Relaxed structures from a DFT study of H2 adsorbed on bare cubic TaN(100), distorted

They can include metastable forms and reference structures, such as a clean host or a free molecule. Learned potentials proposed many of the starting structures, and made any amorphous part.

A slab (H2N48Ta48), relaxed in r2SCAN+rVV10 with the first 32 atoms held:
98
Lattice="12.4087 0 0 0 12.4087 0 0 0 22" pbc="T T F"
N 0 0 5
N 3.102 0 5
N 6.204 0 5
N 9.306 0 5
Ta 1.551 1.551 5
Ta 4.653 1.551 5
Ta 7.755 1.551 5
Ta 10.858 1.551 5
N 0 3.102 5
N 3.102 3.102 5
N 6.204 3.102 5
N 9.306 3.102 5
Ta 1.551 4.653 5
Ta 4.653 4.653 5
Ta 7.755 4.653 5
Ta 10.858 4.653 5
N 0 6.204 5
N 3.102 6.204 5
N 6.204 6.204 5
N 9.306 6.204 5
Ta 1.551 7.755 5
Ta 4.653 7.755 5
Ta 7.755 7.755 5
Ta 10.858 7.755 5
N 0 9.306 5
N 3.102 9.306 5
N 6.204 9.306 5
N 9.306 9.306 5
Ta 1.551 10.858 5
Ta 4.653 10.858 5
Ta 7.755 10.858 5
Ta 10.858 10.858 5
N 4.599 1.369 7.102
N 10.845 1.381 7.144
N 1.599 1.742 7.103
N 7.763 1.72 7.15
Ta 9.443 3.105 7.115
N 1.591 4.466 7.097
N 7.755 4.483 7.141
N 10.849 4.824 7.144
N 4.628 4.854 7.075
Ta 9.162 6.199 7.116
N 4.607 7.563 7.104
N 10.843 7.585 7.143
N 1.603 7.94 7.105
N 7.777 7.933 7.137
Ta 9.453 9.313 7.114
N 1.601 10.668 7.102
N 7.761 10.685 7.144
N 4.605 11.045 7.101
N 10.854 11.033 7.146
Ta 9.164 12.405 7.112
Ta 0.149 0.001 7.191
Ta 2.883 0.002 7.16
Ta 6.29 -0.001 7.229
Ta 3.317 3.116 7.17
Ta 6.051 3.104 7.212
Ta 12.318 3.101 7.229
Ta 0.15 6.206 7.192
Ta 2.89 6.199 7.169
Ta 6.298 6.207 7.232
Ta 3.322 9.304 7.16
Ta 6.057 9.302 7.193
Ta 12.324 9.307 7.227
Ta 4.777 1.45 9.222
Ta 7.627 1.425 9.247
Ta 1.429 1.63 9.222
Ta 10.982 1.668 9.242
Ta 10.979 4.538 9.24
Ta 1.419 4.577 9.219
Ta 4.746 4.7 9.232
Ta 7.63 4.774 9.245
Ta 7.637 7.643 9.236
Ta 4.778 7.675 9.223
Ta 1.427 7.84 9.223
Ta 10.986 7.876 9.241
Ta 10.987 10.744 9.244
Ta 1.433 10.779 9.221
Ta 4.774 10.931 9.221
Ta 7.631 10.969 9.241
N 9.316 3.1 9.347
N 9.319 9.311 9.349
N 9.298 12.407 9.348
N 3.125 3.092 9.371
N 3.062 6.214 9.36
N 9.298 6.203 9.35
N 3.137 9.308 9.361
N 3.066 12.405 9.364
N 12.377 0.002 9.543
N 6.25 3.087 9.536
N 12.374 6.207 9.54
N 6.238 9.304 9.545
N 0.022 3.103 9.918
N 6.193 6.216 9.901
N 0.024 9.311 9.927
N 6.183 12.4 9.931
H 4.279 4.239 11.373
H 4.788 4.798 11.475

A slab (H2N48Ta48), relaxed in r2SCAN+rVV10 with the first 32 atoms held:
98
Lattice="12.4087 0 0 0 12.4087 0 0 0 22" pbc="T T F"
N 0 0 5
N 3.102 0 5
N 6.204 0 5
N 9.306 0 5
Ta 1.551 1.551 5
Ta 4.653 1.551 5
Ta 7.755 1.551 5
Ta 10.858 1.551 5
N 0 3.102 5
N 3.102 3.102 5
N 6.204 3.102 5
N 9.306 3.102 5
Ta 1.551 4.653 5
Ta 4.653 4.653 5
Ta 7.755 4.653 5
Ta 10.858 4.653 5
N 0 6.204 5
N 3.102 6.204 5
N 6.204 6.204 5
N 9.306 6.204 5
Ta 1.551 7.755 5
Ta 4.653 7.755 5
Ta 7.755 7.755 5
Ta 10.858 7.755 5
N 0 9.306 5
N 3.102 9.306 5
N 6.204 9.306 5
N 9.306 9.306 5
Ta 1.551 10.858 5
Ta 4.653 10.858 5
Ta 7.755 10.858 5
Ta 10.858 10.858 5
Ta 9.164 0 7.114
N 4.605 1.363 7.102
N 10.848 1.379 7.145
N 1.596 1.74 7.102
N 7.764 1.723 7.146
Ta 9.448 3.102 7.115
N 1.596 4.464 7.101
N 7.764 4.481 7.146
N 4.605 4.842 7.102
N 10.848 4.824 7.145
Ta 9.164 6.204 7.114
N 4.605 7.566 7.102
N 10.848 7.584 7.145
N 1.596 7.944 7.101
N 7.764 7.926 7.146
Ta 9.447 9.306 7.114
N 1.597 10.668 7.101
N 7.764 10.687 7.146
N 4.605 11.046 7.102
N 10.848 11.029 7.145
Ta 0.148 0 7.194
Ta 2.884 0 7.161
Ta 6.292 0 7.229
Ta 3.318 3.102 7.161
Ta 6.055 3.102 7.193
Ta 12.319 3.102 7.231
Ta 0.148 6.204 7.194
Ta 2.884 6.204 7.161
Ta 6.292 6.203 7.229
Ta 3.319 9.306 7.162
Ta 6.054 9.306 7.195
Ta 12.319 9.306 7.23
Ta 7.627 1.434 9.244
Ta 4.772 1.471 9.222
Ta 1.432 1.628 9.221
Ta 10.984 1.668 9.243
Ta 10.983 4.537 9.243
Ta 1.432 4.576 9.221
Ta 4.772 4.732 9.222
Ta 7.627 4.77 9.243
Ta 7.626 7.636 9.244
Ta 4.771 7.672 9.22
Ta 1.431 7.833 9.221
Ta 10.984 7.872 9.243
Ta 10.983 10.741 9.242
Ta 1.431 10.78 9.221
Ta 4.771 10.941 9.22
Ta 7.626 10.976 9.244
N 9.295 0 9.348
N 9.316 3.102 9.348
N 9.295 6.204 9.348
N 9.316 9.306 9.347
N 3.066 0 9.366
N 3.137 3.102 9.363
N 3.066 6.204 9.366
N 3.135 9.306 9.361
N 12.375 0 9.544
N 6.236 3.102 9.543
N 12.375 6.204 9.544
N 6.238 9.306 9.539
N 6.178 0 9.924
N 0.026 3.102 9.915
N 6.178 6.204 9.922
N 0.026 9.306 9.915
H 5.123 9.405 12.174
H 4.589 9.457 12.691

A slab (H2N48Ta48), relaxed in rev-vdW-DF2 with the first 32 atoms held:
98
Lattice="12.4534 0 0 0 12.4534 0 0 0 22.0792" pbc="T T F"
N 0 0 5.018
N 3.113 0 5.018
N 6.226 0 5.018
N 9.339 0 5.018
Ta 1.557 1.557 5.018
Ta 4.67 1.557 5.018
Ta 7.783 1.557 5.018
Ta 10.897 1.557 5.018
N 0 3.113 5.018
N 3.113 3.113 5.018
N 6.226 3.113 5.018
N 9.339 3.113 5.018
Ta 1.557 4.67 5.018
Ta 4.67 4.67 5.018
Ta 7.783 4.67 5.018
Ta 10.897 4.67 5.018
N 0 6.226 5.018
N 3.113 6.226 5.018
N 6.226 6.226 5.018
N 9.339 6.226 5.018
Ta 1.557 7.783 5.018
Ta 4.67 7.783 5.018
Ta 7.783 7.783 5.018
Ta 10.897 7.783 5.018
N 0 9.339 5.018
N 3.113 9.339 5.018
N 6.226 9.339 5.018
N 9.339 9.339 5.018
Ta 1.557 10.897 5.018
Ta 4.67 10.897 5.018
Ta 7.783 10.897 5.018
Ta 10.897 10.897 5.018
N 4.637 1.381 7.149
N 1.577 4.49 7.145
N 4.664 4.861 7.113
N 4.648 7.6 7.15
N 1.581 10.715 7.147
N 4.641 11.077 7.149
Ta 0.129 0.001 7.235
Ta 2.926 0.001 7.178
N 10.883 1.389 7.164
N 1.583 1.74 7.151
N 7.788 1.725 7.17
Ta 3.296 3.125 7.191
Ta 9.478 3.115 7.162
N 7.784 4.503 7.159
N 10.886 4.838 7.165
Ta 0.131 6.227 7.236
Ta 2.932 6.222 7.182
Ta 9.195 6.226 7.164
N 10.885 7.614 7.163
N 1.584 7.96 7.153
N 7.798 7.958 7.159
Ta 3.297 9.338 7.176
Ta 6.096 9.339 7.24
Ta 9.484 9.341 7.164
N 7.79 10.728 7.165
N 10.889 11.065 7.165
Ta 9.194 12.452 7.158
Ta 6.324 0.001 7.257
Ta 6.087 3.116 7.252
Ta 12.35 3.113 7.258
Ta 6.338 6.231 7.266
Ta 12.353 9.338 7.258
Ta 4.76 1.507 9.264
Ta 7.685 1.465 9.278
Ta 1.467 1.574 9.267
Ta 10.99 1.637 9.273
Ta 10.986 4.592 9.273
Ta 1.452 4.655 9.263
Ta 4.73 4.662 9.269
Ta 7.7 4.756 9.271
Ta 7.702 7.714 9.271
Ta 1.466 7.804 9.268
Ta 4.757 7.786 9.264
Ta 10.989 7.866 9.272
Ta 10.992 10.82 9.275
Ta 1.473 10.88 9.263
Ta 4.757 10.912 9.265
Ta 7.689 10.972 9.275
N 3.127 3.095 9.43
N 9.337 3.111 9.412
N 3.078 6.234 9.419
N 9.345 6.228 9.42
N 3.142 9.343 9.431
N 9.34 9.346 9.42
N 3.081 12.451 9.432
N 9.342 12.452 9.412
N 12.422 0 9.619
N 6.269 3.099 9.592
N 12.42 6.231 9.619
N 6.259 9.341 9.627
N 6.193 6.238 9.729
N 0.033 3.113 9.781
N 0.036 9.344 9.778
N 6.194 12.443 9.8
H 4.313 4.278 11.419
H 4.839 4.843 11.489

A slab (H2N48Ta48), relaxed in vdW-DF2 with the first 32 atoms held:
98
Lattice="12.7711 0 0 0 12.7711 0 0 0 22.6424" pbc="T T F"
N 0 0 5.146
N 3.193 0 5.146
N 6.385 0 5.146
N 9.578 0 5.146
Ta 1.596 1.596 5.146
Ta 4.789 1.596 5.146
Ta 7.981 1.596 5.146
Ta 11.175 1.596 5.146
N 0 3.193 5.146
N 3.193 3.193 5.146
N 6.385 3.193 5.146
N 9.578 3.193 5.146
Ta 1.596 4.789 5.146
Ta 4.789 4.789 5.146
Ta 7.981 4.789 5.146
Ta 11.175 4.789 5.146
N 0 6.385 5.146
N 3.193 6.385 5.146
N 6.385 6.385 5.146
N 9.578 6.385 5.146
Ta 1.596 7.981 5.146
Ta 4.789 7.981 5.146
Ta 7.981 7.981 5.146
Ta 11.175 7.981 5.146
N 0 9.578 5.146
N 3.193 9.578 5.146
N 6.385 9.578 5.146
N 9.578 9.578 5.146
Ta 1.596 11.175 5.146
Ta 4.789 11.175 5.146
Ta 7.981 11.175 5.146
Ta 11.175 11.175 5.146
N 4.727 1.39 7.323
N 1.658 1.803 7.324
Ta 9.651 3.321 7.332
N 1.647 4.62 7.331
N 4.738 4.957 7.33
Ta 9.506 6.257 7.332
N 4.726 7.775 7.323
N 1.659 8.188 7.323
Ta 9.65 9.709 7.333
N 1.647 11.005 7.331
N 4.738 11.343 7.331
Ta 9.507 12.64 7.333
Ta 0.183 0.031 7.407
Ta 2.951 0.013 7.378
N 11.122 1.496 7.354
N 8.035 1.694 7.354
Ta 3.433 3.179 7.38
Ta 6.202 3.161 7.407
N 7.893 4.627 7.388
N 11.264 4.951 7.387
Ta 0.183 6.417 7.407
Ta 2.951 6.398 7.378
N 11.122 7.883 7.354
N 8.035 8.082 7.354
Ta 6.202 9.547 7.406
Ta 3.434 9.565 7.378
N 7.891 11.013 7.386
N 11.266 11.335 7.386
Ta 12.721 3.208 7.509
Ta 6.436 6.371 7.508
Ta 12.722 9.593 7.51
Ta 6.435 12.755 7.509
Ta 7.839 1.438 9.543
Ta 4.941 1.464 9.544
Ta 1.444 1.725 9.547
Ta 11.317 1.753 9.542
Ta 4.934 4.893 9.546
Ta 7.839 7.824 9.542
Ta 4.94 7.853 9.546
Ta 1.445 8.111 9.547
Ta 11.317 8.139 9.543
N 3.202 3.197 9.594
N 9.61 3.195 9.601
Ta 1.45 4.689 9.55
Ta 11.319 4.652 9.575
Ta 7.835 4.926 9.576
N 3.183 6.381 9.592
N 9.545 6.382 9.601
N 3.203 9.582 9.592
N 9.61 9.581 9.602
Ta 11.32 11.038 9.575
Ta 1.452 11.074 9.551
Ta 4.933 11.274 9.551
Ta 7.836 11.311 9.575
N 3.183 12.767 9.592
N 9.546 12.769 9.602
N 12.735 0.017 9.79
N 6.422 3.175 9.788
N 12.734 6.402 9.79
N 6.422 9.561 9.791
N 0.018 3.201 10.296
N 6.366 6.377 10.297
N 0.018 9.587 10.296
N 6.367 12.762 10.296
H 3.767 3.364 12.704
H 4.114 3.444 13.35

A slab (H2N48Ta48), relaxed in RPBE with the first 32 atoms held:
98
Lattice="12.5552 0 0 0 12.5552 0 0 0 22.2596" pbc="T T F"
N 0 0 5.059
N 3.139 0 5.059
N 6.277 0 5.059
N 9.416 0 5.059
Ta 1.569 1.569 5.059
Ta 4.708 1.569 5.059
Ta 7.846 1.569 5.059
Ta 10.986 1.569 5.059
N 0 3.139 5.059
N 3.139 3.139 5.059
N 6.277 3.139 5.059
N 9.416 3.139 5.059
Ta 1.569 4.708 5.059
Ta 4.708 4.708 5.059
Ta 7.846 4.708 5.059
Ta 10.986 4.708 5.059
N 0 6.277 5.059
N 3.139 6.277 5.059
N 6.277 6.277 5.059
N 9.416 6.277 5.059
Ta 1.569 7.846 5.059
Ta 4.708 7.846 5.059
Ta 7.846 7.846 5.059
Ta 10.986 7.846 5.059
N 0 9.416 5.059
N 3.139 9.416 5.059
N 6.277 9.416 5.059
N 9.416 9.416 5.059
Ta 1.569 10.986 5.059
Ta 4.708 10.986 5.059
Ta 7.846 10.986 5.059
Ta 10.986 10.986 5.059
Ta 9.277 0 7.209
N 4.666 1.386 7.192
N 10.973 1.397 7.228
N 7.859 1.741 7.227
N 1.611 1.752 7.192
Ta 9.555 3.138 7.209
N 1.611 4.525 7.192
N 7.86 4.537 7.228
N 4.665 4.89 7.192
N 10.972 4.88 7.228
Ta 9.277 6.278 7.209
N 4.665 7.664 7.192
N 10.973 7.675 7.227
N 1.611 8.03 7.192
N 7.859 8.018 7.228
Ta 9.555 9.416 7.209
N 1.611 10.802 7.192
N 7.859 10.814 7.228
N 4.666 11.169 7.192
N 10.973 11.157 7.227
Ta 0.136 0 7.279
Ta 2.935 0 7.251
Ta 6.363 0 7.294
Ta 3.342 3.138 7.251
Ta 6.142 3.139 7.279
Ta 12.469 3.139 7.294
Ta 0.135 6.277 7.279
Ta 2.935 6.277 7.251
Ta 6.363 6.277 7.293
Ta 3.342 9.416 7.25
Ta 6.141 9.416 7.278
Ta 12.469 9.416 7.294
Ta 4.819 1.496 9.33
Ta 7.718 1.456 9.345
Ta 1.458 1.642 9.33
Ta 11.114 1.683 9.345
Ta 1.458 4.635 9.33
Ta 11.114 4.594 9.345
Ta 4.82 4.783 9.33
Ta 7.717 4.822 9.345
Ta 7.717 7.733 9.345
Ta 4.819 7.772 9.33
Ta 1.458 7.92 9.33
Ta 11.114 7.96 9.345
Ta 1.458 10.912 9.33
Ta 11.114 10.872 9.345
Ta 4.818 11.059 9.33
Ta 7.718 11.099 9.345
N 3.1 0 9.501
N 9.396 0 9.476
N 3.177 3.139 9.5
N 9.436 3.139 9.476
N 3.1 6.277 9.501
N 9.396 6.277 9.476
N 3.177 9.416 9.499
N 9.436 9.416 9.476
N 12.53 0 9.668
N 6.302 3.139 9.668
N 12.53 6.277 9.668
N 6.302 9.416 9.667
N 6.248 0 10.01
N 0.029 3.139 10.01
N 6.249 6.277 10.017
N 0.029 9.416 10.01
H 5.817 6.193 13.664
H 5.637 6.174 14.389
